Relaxed structures from a DFT study of interstitial H in amorphous In-Ga-Zn oxide (In:Ga:Zn = 2:2:1)

They can include metastable forms and reference structures, such as a clean host or a free molecule. Learned potentials proposed many of the starting structures, and made any amorphous part.

A periodic cell (Ga28HIn28O98Zn14, charge -1), relaxed in HSE06:
169
Lattice="12.855 0 0 0 12.855 0 0 0 12.855" pbc="T T T"
O 5.882 0.526 0.032
Ga 10.053 2.546 0.009
O 5.413 3.716 0.234
Ga 12.437 6.46 0.176
O 1.103 7.434 0.322
O 10.89 7.519 0.338
Zn 7.781 9.647 0.325
Ga 0.411 3.268 0.504
O 9.706 4.513 0.519
O 8.329 2.247 0.706
In 7.542 4.381 0.708
O 8.07 11.594 0.885
O 3.305 9.106 1.017
O 5.771 9.992 1.037
O 1.062 10.382 1.159
O 3.719 0.772 1.264
O 11.468 2.657 1.271
O 10.872 10.734 1.366
O 12.705 0.057 1.502
Ga 1.797 0.573 1.478
O 12.787 5.062 1.453
In 6.038 11.945 1.533
In 5.267 2.155 1.639
O 3.324 5.418 1.711
Ga 1.489 8.656 1.704
O 1.521 2.472 1.832
O 8.468 8.863 1.966
Zn 10.919 4.632 2.06
O 7.546 6.018 2.114
In 10.574 8.456 2.203
Ga 12.576 11.062 2.174
Ga 11.539 1.163 2.423
Ga 4.429 9.592 2.452
O 6.886 3.458 2.638
Zn 1.502 5.672 2.562
O 9.826 0.514 2.668
O 6.558 0.774 2.671
Ga 7.199 7.751 2.687
In 9.226 11.341 2.688
O 12.523 9.073 2.827
In 8.366 1.966 2.929
Zn 4.403 6.391 2.888
O 5.392 8.039 2.865
O 10.522 6.491 3.144
O 1.879 7.502 3.15
O 4.863 11.36 3.192
O 2.049 12.838 3.218
Ga 2.516 2.98 3.344
O 4.305 2.67 3.425
O 9.709 3.623 3.381
In 8.662 5.45 3.848
O 3.006 9.85 3.796
O 10.037 9.783 3.871
O 12.273 11.695 3.892
O 12.018 1.759 4.09
O 2.296 4.68 4.131
O 7.788 11.575 4.197
Ga 3.197 11.719 4.161
In 5.961 3.656 4.486
O 12.535 4.957 4.503
O 5.174 5.698 4.55
O 7.788 7.419 4.492
In 6.199 0.057 4.596
Ga 2.084 8.521 4.687
In 0.597 0.369 4.805
Ga 11.408 6.364 4.83
In 11.931 9.909 4.84
O 1.765 2.316 4.951
O 7.439 1.773 5.058
In 11.029 3.324 5.068
Zn 9.209 8.54 5.161
O 4.305 0.013 5.411
Ga 1.037 4.116 5.533
O 7.478 4.792 5.501
O 10.096 5.303 5.575
O 11.161 7.984 5.611
O 1.948 11.777 5.57
O 3.328 7.635 5.729
Zn 3.47 1.769 5.902
In 3.636 5.478 5.883
O 0.769 9.079 5.862
Ga 8.26 11.461 5.969
O 4.836 3.177 6.158
In 6.593 6.676 6.22
O 9.51 12.793 6.373
O 8.565 9.77 6.5
Ga 8.531 1.535 6.58
O 9.631 2.97 6.555
O 12.511 3.398 6.666
O 6.706 12.202 6.684
O 0.012 0.127 6.888
O 2.01 4.905 6.902
O 11.302 10.408 6.856
Ga 8.85 4.731 6.953
Zn 4.831 11.747 7.023
O 5.793 8.409 7.214
Ga 3.94 8.542 7.21
Ga 12.285 8.437 7.332
O 8.368 6.644 7.358
In 1.423 11.173 7.405
O 2.481 1.747 7.546
O 5.062 5.523 7.511
O 12.723 6.641 7.538
O 3.553 10.324 7.544
Ga 5.655 3.756 7.729
In 11.062 12.45 7.78
Ga 9.761 9.743 7.877
In 0.496 1.984 7.973
Zn 11.937 4.902 7.989
O 7.443 4.054 8.116
Zn 1.625 6.402 8.219
O 8.28 1.445 8.4
O 10.649 8.238 8.394
O 3.189 7.537 8.517
O 0.438 9.682 8.482
O 10.048 5.008 8.56
Ga 9.549 6.81 8.763
O 5.263 2.409 8.922
O 4.858 12.435 8.895
Ga 6.443 8.602 8.988
O 9.923 11.216 9.02
In 6.687 0.494 9.204
O 11.942 0.979 9.22
In 3.437 1.149 9.194
O 8.117 9.301 9.162
O 2.069 12.104 9.293
O 0.025 3.771 9.358
O 6.398 6.893 9.614
In 8.387 3.264 9.75
In 4.41 6.376 9.685
In 3.633 10.749 9.8
H 1.587 1.73 9.903
O 5.133 9.368 10.061
O 1.702 6.16 10.168
Ga 8.631 10.68 10.239
Ga 0.268 9.895 10.309
Zn 11.651 2.532 10.361
O 4.242 4.596 10.674
O 9.48 6.96 10.672
O 7.528 12.023 10.656
O 7.18 1.907 10.821
Ga 0.727 4.76 10.762
In 0.744 0.408 10.908
O 2.02 9.619 10.934
O 10.014 3.201 11.038
O 12.204 8.509 10.963
O 3.955 1.507 11.139
In 5.432 2.991 11.089
O 12.475 11.487 11.082
Zn 7.429 6.694 11.229
O 7.655 4.769 11.439
Zn 1.966 7.684 11.38
Ga 10.525 8.302 11.508
Zn 10.032 5.208 11.57
O 12.027 5.41 11.591
O 3.911 7.139 11.711
O 9.606 9.975 11.69
O 4.092 11.236 11.849
O 12.779 2.131 11.914
O 10.019 0.632 12.221
O 6.928 8.239 12.204
In 4.946 8.943 12.225
In 7.908 0.486 12.318
O 1.664 4.22 12.273
Ga 3.986 0.179 12.377
In 10.894 11.654 12.391
O 1.974 12.75 12.537
In 3.567 5.153 12.582
Zn 2.328 10.685 12.642

A periodic cell (Ga28HIn28O98Zn14, charge +1), relaxed in r2SCAN:
169
Lattice="12.855 0 0 0 12.855 0 0 0 12.855" pbc="T T T"
O 5.422 3.717 0.187
Ga 12.449 6.45 0.171
O 1.134 7.394 0.348
Zn 7.777 9.691 0.292
O 10.868 7.471 0.363
Ga 0.468 3.251 0.508
O 9.682 4.543 0.509
O 8.288 2.251 0.638
In 7.516 4.438 0.698
O 8.052 11.623 0.821
O 11.489 2.655 1.124
O 3.277 9.146 1.08
O 5.758 10.01 1.082
O 0.977 10.329 1.112
O 3.769 0.722 1.273
O 10.842 10.696 1.392
In 5.955 11.999 1.438
O 12.704 0.074 1.462
Ga 1.833 0.567 1.505
O 12.793 5.046 1.466
In 5.25 2.194 1.63
O 3.353 5.343 1.74
Ga 1.438 8.629 1.737
O 1.555 2.455 1.849
Zn 10.92 4.659 2.032
O 8.443 8.984 1.995
O 7.53 6.1 2.089
Ga 12.559 11.113 2.118
In 10.557 8.46 2.203
Ga 11.488 1.183 2.314
Zn 1.518 5.639 2.54
Ga 4.416 9.654 2.507
O 9.798 0.486 2.621
O 6.559 0.772 2.619
O 6.869 3.486 2.606
Ga 7.17 7.831 2.687
In 9.147 11.283 2.708
In 8.35 1.971 2.842
O 12.567 8.944 2.848
Zn 4.342 6.451 2.891
O 5.358 8.09 2.931
O 10.501 6.508 3.141
O 2.029 7.459 3.132
O 4.822 11.445 3.218
O 2.035 0.004 3.261
O 9.686 3.639 3.322
Ga 2.516 2.975 3.386
O 4.299 2.607 3.459
In 8.634 5.487 3.819
O 12.003 1.865 3.934
O 10.066 9.754 3.916
O 3.002 9.901 3.916
O 12.305 11.665 3.854
O 2.292 4.677 4.155
O 7.72 11.547 4.271
Ga 3.126 11.757 4.271
In 6.105 0.028 4.529
In 5.948 3.644 4.486
O 12.537 4.997 4.466
O 5.18 5.702 4.524
O 7.783 7.489 4.49
In 0.49 0.463 4.721
Ga 2.199 8.428 4.683
Ga 11.4 6.391 4.808
In 12.018 9.845 4.779
O 7.286 1.806 5.05
O 1.72 2.322 5.004
In 11 3.357 5.017
Zn 9.181 8.57 5.243
Ga 0.994 4.176 5.55
O 7.472 4.81 5.481
O 4.257 12.845 5.507
O 10.081 5.343 5.558
O 3.421 7.572 5.746
O 11.244 7.997 5.686
O 1.789 11.956 5.718
In 3.657 5.387 5.88
O 0.88 8.963 5.885
Zn 3.387 1.768 5.979
Ga 8.239 11.523 6.037
In 6.529 6.709 6.148
O 4.731 3.206 6.158
O 9.436 0.058 6.308
Ga 8.442 1.658 6.494
O 9.624 3.018 6.544
O 8.893 9.931 6.579
O 12.24 0.518 6.681
O 12.429 3.473 6.656
H 12.162 12.378 6.712
O 11.805 10.727 6.766
O 2.034 4.829 6.935
Ga 8.829 4.818 6.946
O 6.709 12.234 6.871
Zn 4.808 11.702 7.075
Ga 3.95 8.501 7.249
O 5.8 8.458 7.22
In 1.307 10.694 7.206
O 8.328 6.727 7.282
Ga 12.356 8.159 7.375
O 5.066 5.51 7.537
O 12.754 6.425 7.566
O 3.464 10.29 7.56
O 2.386 1.795 7.661
Ga 5.615 3.728 7.725
Ga 10.333 10.058 7.7
In 0.407 2.062 7.92
O 7.437 3.912 8.014
Zn 11.77 4.853 8.084
In 10.436 0.324 8.18
Zn 1.682 6.277 8.247
O 10.715 8.373 8.346
O 8.56 1.388 8.415
O 3.174 7.512 8.543
O 9.905 5.131 8.6
O 0.477 9.388 8.556
O 5.295 2.274 8.838
Ga 9.368 7.108 8.754
O 4.856 12.341 8.944
Ga 6.418 8.565 9.015
O 9.986 11.305 9.006
In 6.765 0.432 9.06
In 3.48 1.064 9.167
O 8.16 9.056 9.214
O 12.037 1.041 9.34
O 0.059 3.753 9.371
O 2.023 12.285 9.501
O 6.412 6.838 9.619
In 4.414 6.329 9.694
In 8.394 3.447 9.775
In 3.58 10.737 9.837
O 5.102 9.335 10.07
Ga 8.653 10.55 10.113
O 1.755 6.147 10.194
Ga 0.246 9.758 10.372
Zn 11.751 2.589 10.521
O 7.606 11.969 10.52
O 4.249 4.517 10.636
O 7.221 1.907 10.694
O 9.471 6.993 10.67
Ga 0.768 4.763 10.779
In 0.7 0.209 11.005
O 10.062 3.239 11.02
O 12.218 8.347 11.015
O 2.022 9.601 10.968
O 3.773 1.556 11.133
In 5.421 2.887 11.065
O 12.385 11.339 11.098
Zn 7.435 6.73 11.246
O 7.688 4.799 11.411
Zn 2.017 7.653 11.423
Ga 10.517 8.282 11.55
Zn 10.045 5.267 11.561
O 12.043 5.351 11.608
O 3.946 7.105 11.745
O 9.585 9.941 11.655
O 0.182 2.055 11.848
O 4.114 11.219 11.874
O 10.034 0.652 12.128
In 7.905 0.473 12.209
Ga 3.948 0.183 12.339
O 1.69 4.23 12.299
O 6.927 8.233 12.262
In 4.944 8.94 12.256
In 10.777 11.615 12.398
In 3.624 5.107 12.592
O 1.99 12.674 12.612
O 5.862 0.585 12.75
Zn 2.372 10.635 12.72
Ga 9.993 2.599 12.823

A periodic cell (Ga28HIn28O98Zn14, charge +1), relaxed in HSE06:
169
Lattice="12.855 0 0 0 12.855 0 0 0 12.855" pbc="T T T"
O 5.437 3.713 0.205
Ga 12.446 6.45 0.171
O 1.116 7.413 0.329
O 10.872 7.481 0.342
Zn 7.751 9.685 0.322
Ga 0.47 3.257 0.511
O 9.681 4.534 0.524
O 8.292 2.252 0.652
In 7.521 4.426 0.714
O 8.052 11.621 0.847
O 11.494 2.656 1.127
O 3.281 9.15 1.069
O 5.746 10.026 1.063
O 0.996 10.346 1.135
O 3.767 0.758 1.277
O 10.842 10.727 1.371
O 12.714 0.087 1.49
Ga 1.837 0.58 1.523
O 12.795 5.054 1.461
In 5.979 11.998 1.468
In 5.255 2.195 1.647
O 3.37 5.374 1.724
Ga 1.432 8.637 1.719
O 1.551 2.465 1.856
Zn 10.92 4.654 2.045
O 8.447 8.931 1.983
O 7.52 6.064 2.116
Ga 12.552 11.115 2.113
In 10.545 8.445 2.189
Ga 11.495 1.195 2.325
Zn 1.541 5.651 2.528
Ga 4.424 9.649 2.492
O 9.803 0.506 2.63
O 6.551 0.778 2.641
O 6.874 3.475 2.625
Ga 7.181 7.801 2.701
In 9.176 11.311 2.698
O 12.529 8.957 2.813
In 8.345 1.968 2.854
Zn 4.407 6.416 2.888
O 5.374 8.084 2.905
O 10.486 6.497 3.142
O 1.98 7.481 3.12
O 4.833 11.437 3.21
O 2.043 0.008 3.27
O 9.687 3.626 3.341
Ga 2.514 2.974 3.393
O 4.299 2.641 3.453
In 8.629 5.461 3.838
O 10.056 9.756 3.883
O 3.029 9.899 3.917
O 12.318 11.646 3.856
O 12.002 1.847 3.957
O 2.28 4.676 4.145
O 7.743 11.559 4.236
Ga 3.14 11.757 4.259
In 6.118 0.017 4.547
In 5.949 3.632 4.498
O 12.514 4.969 4.485
O 5.183 5.683 4.542
O 7.779 7.462 4.505
In 0.492 0.442 4.72
Ga 2.214 8.427 4.664
Ga 11.384 6.368 4.805
In 11.999 9.824 4.751
O 1.724 2.318 5.004
In 11 3.341 5.03
O 7.292 1.799 5.051
Zn 9.176 8.577 5.207
Ga 0.997 4.161 5.542
O 7.467 4.792 5.497
O 4.254 12.844 5.487
O 10.07 5.324 5.561
O 3.414 7.572 5.746
O 11.241 7.981 5.659
O 1.796 11.947 5.713
O 0.876 8.95 5.844
In 3.661 5.394 5.886
Zn 3.382 1.764 5.993
Ga 8.237 11.514 6.005
O 4.75 3.187 6.171
In 6.545 6.688 6.182
O 9.433 0.042 6.311
Ga 8.438 1.636 6.49
O 9.623 2.994 6.545
O 8.874 9.922 6.552
O 12.251 0.472 6.682
O 12.443 3.446 6.659
O 11.782 10.65 6.742
H 12.167 12.341 6.713
O 6.69 12.22 6.782
O 2.034 4.837 6.912
Ga 8.833 4.787 6.956
In 1.314 10.639 7.14
Zn 4.803 11.702 7.062
O 5.799 8.44 7.223
Ga 3.956 8.494 7.249
O 8.323 6.682 7.316
Ga 12.337 8.177 7.352
O 5.08 5.5 7.524
O 12.753 6.45 7.564
O 3.459 10.283 7.564
O 2.378 1.784 7.681
Ga 5.631 3.728 7.728
Ga 10.294 10.039 7.688
In 0.4 2.033 7.919
O 7.45 3.909 8.053
Zn 11.812 4.844 8.071
In 10.415 0.316 8.175
Zn 1.677 6.277 8.242
O 10.698 8.358 8.322
O 8.522 1.356 8.399
O 3.189 7.486 8.527
O 0.476 9.408 8.532
O 9.944 5.117 8.59
Ga 9.429 7.035 8.738
O 5.292 2.299 8.866
O 4.866 12.368 8.922
Ga 6.407 8.587 9.019
O 9.982 11.301 8.986
In 6.749 0.466 9.1
In 3.488 1.085 9.183
O 8.121 9.126 9.206
O 11.997 1.06 9.311
O 0.076 3.746 9.375
O 6.386 6.864 9.626
O 2.057 12.343 9.573
In 4.409 6.345 9.712
In 8.372 3.464 9.824
In 3.577 10.769 9.842
O 5.074 9.351 10.064
Ga 8.644 10.583 10.112
O 1.752 6.145 10.191
Ga 0.244 9.793 10.348
Zn 11.747 2.593 10.507
O 7.619 12.013 10.531
O 7.207 1.929 10.721
O 4.271 4.544 10.666
O 9.478 7 10.654
Ga 0.768 4.765 10.781
O 2.012 9.626 10.95
In 0.721 0.225 11.047
O 10.053 3.232 11.03
O 12.206 8.393 10.986
O 3.798 1.554 11.146
In 5.407 2.899 11.092
O 12.392 11.373 11.095
Zn 7.443 6.756 11.227
O 7.712 4.824 11.436
Zn 2.003 7.672 11.404
Ga 10.516 8.298 11.53
Zn 10.045 5.27 11.584
O 12.045 5.359 11.606
O 9.592 9.959 11.635
O 3.931 7.12 11.744
O 0.177 2.062 11.846
O 4.108 11.236 11.867
In 7.902 0.48 12.233
O 10.019 0.645 12.154
O 6.909 8.253 12.245
In 4.938 8.95 12.243
O 1.691 4.235 12.299
Ga 3.956 0.188 12.361
In 10.774 11.616 12.376
In 3.615 5.128 12.59
O 1.999 12.683 12.643
Zn 2.373 10.64 12.716
O 5.871 0.565 12.78
Ga 9.993 2.598 12.835

A periodic cell (Ga28HIn28O98Zn14, charge +1), relaxed in r2SCAN:
169
Lattice="12.855 0 0 0 12.855 0 0 0 12.855" pbc="T T T"
O 5.396 3.72 0.233
Ga 12.43 6.432 0.175
O 10.876 7.48 0.346
Zn 7.786 9.655 0.297
O 1.104 7.396 0.377
Ga 0.454 3.248 0.486
O 9.701 4.522 0.483
O 8.31 2.251 0.674
In 7.528 4.405 0.694
O 8.052 11.6 0.841
O 3.28 9.108 1.039
O 5.76 9.98 1.054
O 1.002 10.339 1.097
O 11.505 2.632 1.156
O 3.723 0.743 1.275
O 10.852 10.69 1.4
O 12.695 0.036 1.463
Ga 1.797 0.554 1.476
O 12.786 5.037 1.455
In 5.981 11.964 1.469
In 5.258 2.163 1.645
O 1.534 2.454 1.837
O 3.322 5.389 1.754
Ga 1.446 8.645 1.752
Zn 10.921 4.647 2.023
O 8.45 8.929 1.976
O 7.533 6.066 2.075
In 10.57 8.469 2.196
Ga 12.573 11.058 2.168
Ga 11.526 1.162 2.363
Ga 4.413 9.609 2.477
O 9.818 0.499 2.626
O 6.567 0.764 2.632
O 6.88 3.478 2.629
Zn 1.484 5.653 2.571
Ga 7.177 7.795 2.672
In 9.17 11.315 2.691
In 8.362 1.965 2.892
Zn 4.356 6.43 2.912
O 5.369 8.061 2.913
O 12.556 9.048 2.858
O 10.519 6.507 3.127
O 1.927 7.476 3.179
O 4.848 11.396 3.204
O 2.032 12.83 3.219
O 9.709 3.638 3.311
Ga 2.518 2.958 3.362
O 4.307 2.625 3.465
In 8.65 5.472 3.805
O 3.001 9.864 3.847
O 10.034 9.782 3.893
O 12.274 11.694 3.887
O 12.021 1.795 4.016
O 2.303 4.664 4.148
O 7.752 11.566 4.235
Ga 3.189 11.741 4.184
In 5.963 3.644 4.497
O 12.542 4.988 4.457
O 7.786 7.446 4.472
In 6.176 0.064 4.565
O 5.18 5.737 4.574
Ga 2.07 8.515 4.707
In 0.565 0.392 4.778
Ga 11.405 6.385 4.814
In 11.921 9.918 4.857
O 1.748 2.31 4.993
In 11.007 3.345 5.006
O 7.407 1.788 5.054
Zn 9.205 8.54 5.17
O 4.309 0.06 5.457
Ga 1.004 4.138 5.514
O 7.468 4.81 5.478
O 10.085 5.322 5.55
O 11.173 7.996 5.635
O 1.967 11.874 5.619
O 3.287 7.616 5.792
In 3.633 5.414 5.879
O 0.794 9.139 5.909
Zn 3.434 1.792 5.957
Ga 8.249 11.472 6.002
O 4.755 3.266 6.175
In 6.578 6.714 6.16
O 9.53 12.795 6.339
O 9.626 2.99 6.515
O 8.572 9.772 6.512
Ga 8.546 1.542 6.552
O 12.457 3.436 6.636
O 6.729 12.241 6.797
O 12.807 0.145 6.869
Ga 8.824 4.741 6.914
O 1.982 4.89 6.907
O 11.351 10.393 6.92
Zn 4.822 11.79 7.034
Ga 3.953 8.642 7.136
O 5.77 8.421 7.221
O 8.347 6.66 7.333
Ga 12.258 8.417 7.357
In 1.327 11.107 7.356
O 12.677 6.611 7.537
O 4.94 5.551 7.626
O 3.502 10.376 7.577
O 2.453 1.887 7.655
Ga 5.617 3.786 7.758
In 11.031 12.452 7.814
In 0.437 2.001 7.893
Ga 9.75 9.732 7.901
Zn 11.868 4.878 7.992
O 7.415 4.051 8.072
Zn 1.544 6.248 8.218
O 8.412 1.439 8.393
O 10.637 8.226 8.434
O 3.113 7.668 8.543
O 0.502 9.596 8.534
O 9.994 4.986 8.568
Ga 9.496 6.808 8.767
O 5.314 2.366 8.892
O 4.875 12.419 8.917
Ga 6.426 8.594 9.01
O 9.89 11.218 9.039
In 6.783 0.435 9.106
In 3.525 1.174 9.174
H 2.671 8.274 9.165
O 8.116 9.258 9.171
O 12.104 0.937 9.314
O 0.076 3.751 9.334
O 2.038 12.284 9.385
O 6.397 6.879 9.619
In 8.423 3.275 9.701
In 4.425 6.299 9.707
In 3.647 10.839 9.836
O 5.064 9.333 10.041
O 1.774 6.162 10.138
Ga 8.611 10.635 10.265
Zn 11.71 2.523 10.405
Ga 0.261 9.782 10.364
O 7.491 11.975 10.646
O 4.215 4.514 10.667
O 9.459 6.919 10.68
O 7.222 1.875 10.76
Ga 0.78 4.749 10.751
In 0.692 0.249 10.943
O 2.066 9.548 10.898
O 10.062 3.205 11.013
O 12.228 8.359 10.976
O 3.826 1.581 11.145
In 5.487 2.957 11.09
O 12.42 11.35 11.105
Zn 7.421 6.66 11.245
O 7.583 4.721 11.4
Zn 10.075 5.201 11.54
Zn 1.986 7.622 11.509
Ga 10.522 8.256 11.513
O 12.065 5.377 11.57
O 3.927 7.098 11.715
O 9.599 9.923 11.703
O 0.143 2.095 11.808
O 4.11 11.244 11.874
O 10.037 0.634 12.172
O 6.94 8.243 12.177
In 4.948 8.928 12.228
In 7.904 0.48 12.279
O 1.685 4.251 12.288
Ga 3.954 0.213 12.357
In 10.84 11.623 12.426
O 1.979 12.695 12.55
In 3.624 5.088 12.624
Zn 2.372 10.638 12.685
O 5.853 0.582 12.822
Ga 10.022 2.557 12.833

A periodic cell (Ga28HIn28O98Zn14, charge +1), relaxed in HSE06:
169
Lattice="12.855 0 0 0 12.855 0 0 0 12.855" pbc="T T T"
O 5.417 3.714 0.245
Ga 12.427 6.425 0.174
O 10.886 7.49 0.332
Zn 7.76 9.653 0.319
O 1.089 7.405 0.36
Ga 0.459 3.252 0.485
O 9.708 4.503 0.5
O 8.317 2.246 0.686
In 7.542 4.388 0.703
O 8.055 11.6 0.862
O 3.281 9.111 1.029
O 5.747 9.998 1.032
O 1.014 10.347 1.121
O 11.513 2.63 1.156
O 3.725 0.785 1.274
O 10.855 10.718 1.384
O 12.708 0.05 1.499
Ga 1.802 0.572 1.489
O 12.792 5.043 1.454
In 6.005 11.965 1.49
In 5.265 2.168 1.661
O 3.342 5.418 1.74
Ga 1.441 8.646 1.734
O 1.534 2.469 1.843
Zn 10.928 4.631 2.035
O 8.457 8.878 1.955
O 7.529 6.03 2.095
In 10.561 8.454 2.182
Ga 12.568 11.065 2.162
Ga 11.532 1.176 2.374
Ga 4.425 9.606 2.458
O 9.826 0.517 2.64
O 6.564 0.773 2.646
Zn 1.509 5.666 2.558
O 6.889 3.469 2.65
Ga 7.192 7.764 2.674
In 9.2 11.342 2.682
O 12.522 9.044 2.832
In 8.363 1.964 2.905
Zn 4.409 6.406 2.912
O 5.388 8.056 2.884
O 10.505 6.498 3.13
O 1.894 7.5 3.171
O 4.863 11.391 3.189
O 2.05 12.842 3.221
O 9.715 3.624 3.333
Ga 2.519 2.964 3.368
O 4.311 2.669 3.456
In 8.65 5.446 3.817
O 3.039 9.867 3.85
O 10.026 9.779 3.862
O 12.301 11.666 3.897
O 12.019 1.78 4.039
O 2.29 4.668 4.143
O 7.785 11.586 4.21
Ga 3.215 11.753 4.165
In 5.966 3.637 4.51
O 12.516 4.957 4.48
O 7.787 7.426 4.474
In 6.2 0.064 4.576
O 5.178 5.733 4.602
Ga 2.098 8.523 4.689
In 0.574 0.38 4.767
Ga 11.386 6.361 4.809
In 11.907 9.884 4.82
O 1.754 2.312 4.991
In 11.005 3.328 5.028
O 7.422 1.781 5.061
Zn 9.201 8.545 5.144
O 4.325 0.07 5.432
Ga 1.002 4.126 5.513
O 7.461 4.803 5.487
O 10.07 5.309 5.555
O 11.182 7.979 5.616
O 2.004 11.901 5.607
O 3.276 7.618 5.802
In 3.632 5.415 5.891
O 0.807 9.164 5.873
Zn 3.432 1.788 5.968
Ga 8.253 11.47 5.98
O 4.77 3.26 6.184
In 6.59 6.708 6.165
O 9.524 12.783 6.38
O 9.62 2.979 6.524
O 8.57 9.772 6.487
Ga 8.543 1.531 6.567
O 12.469 3.405 6.644
O 6.715 12.218 6.727
O 12.82 0.102 6.854
Ga 8.817 4.725 6.926
O 1.971 4.911 6.888
O 11.343 10.35 6.892
Zn 4.814 11.794 7.018
Ga 3.958 8.633 7.144
O 5.768 8.403 7.221
In 1.308 10.977 7.218
O 8.331 6.637 7.349
Ga 12.204 8.41 7.359
O 4.92 5.533 7.646
O 12.66 6.621 7.553
O 3.485 10.367 7.568
O 2.453 1.893 7.671
Ga 5.615 3.782 7.772
In 11.063 12.411 7.796
In 0.442 1.959 7.882
Ga 9.716 9.726 7.893
Zn 11.876 4.859 7.995
O 7.409 4.056 8.101
Zn 1.534 6.261 8.215
O 8.342 1.456 8.396
O 10.597 8.222 8.419
O 0.476 9.607 8.511
O 9.998 4.979 8.563
O 3.125 7.666 8.554
Ga 9.496 6.785 8.766
O 5.293 2.381 8.923
O 4.88 12.432 8.896
Ga 6.407 8.614 9.014
O 9.911 11.205 9.022
In 6.752 0.465 9.155
In 3.516 1.172 9.187
H 2.709 8.275 9.183
O 8.083 9.31 9.15
O 12.11 0.925 9.292
O 0.079 3.742 9.339
O 2.08 12.352 9.479
O 6.378 6.905 9.629
In 8.401 3.278 9.728
In 4.428 6.296 9.712
In 3.631 10.868 9.835
O 5.042 9.363 10.028
O 1.764 6.155 10.133
Ga 0.258 9.809 10.344
Ga 8.62 10.659 10.252
Zn 11.712 2.51 10.39
O 7.521 12.008 10.647
O 4.244 4.535 10.702
O 9.463 6.932 10.671
O 7.201 1.897 10.792
Ga 0.767 4.751 10.75
O 12.218 8.392 10.947
O 2.054 9.563 10.877
In 0.71 0.26 10.968
O 10.054 3.18 11.011
In 5.45 2.939 11.119
O 12.431 11.37 11.114
O 3.833 1.567 11.156
Zn 7.428 6.687 11.239
O 7.655 4.758 11.429
Zn 1.974 7.631 11.49
Ga 10.527 8.263 11.5
Zn 10.05 5.191 11.551
O 12.055 5.377 11.571
O 3.917 7.111 11.703
O 9.606 9.935 11.679
O 0.145 2.096 11.808
O 4.098 11.252 11.867
O 10.025 0.62 12.195
O 6.917 8.271 12.156
In 4.936 8.943 12.211
In 7.902 0.486 12.298
O 1.683 4.26 12.285
Ga 3.953 0.209 12.377
In 10.834 11.617 12.404
In 3.616 5.108 12.623
O 1.98 12.7 12.583
Zn 2.363 10.643 12.681
O 5.859 0.558 12.84
Ga 10.026 2.552 12.838
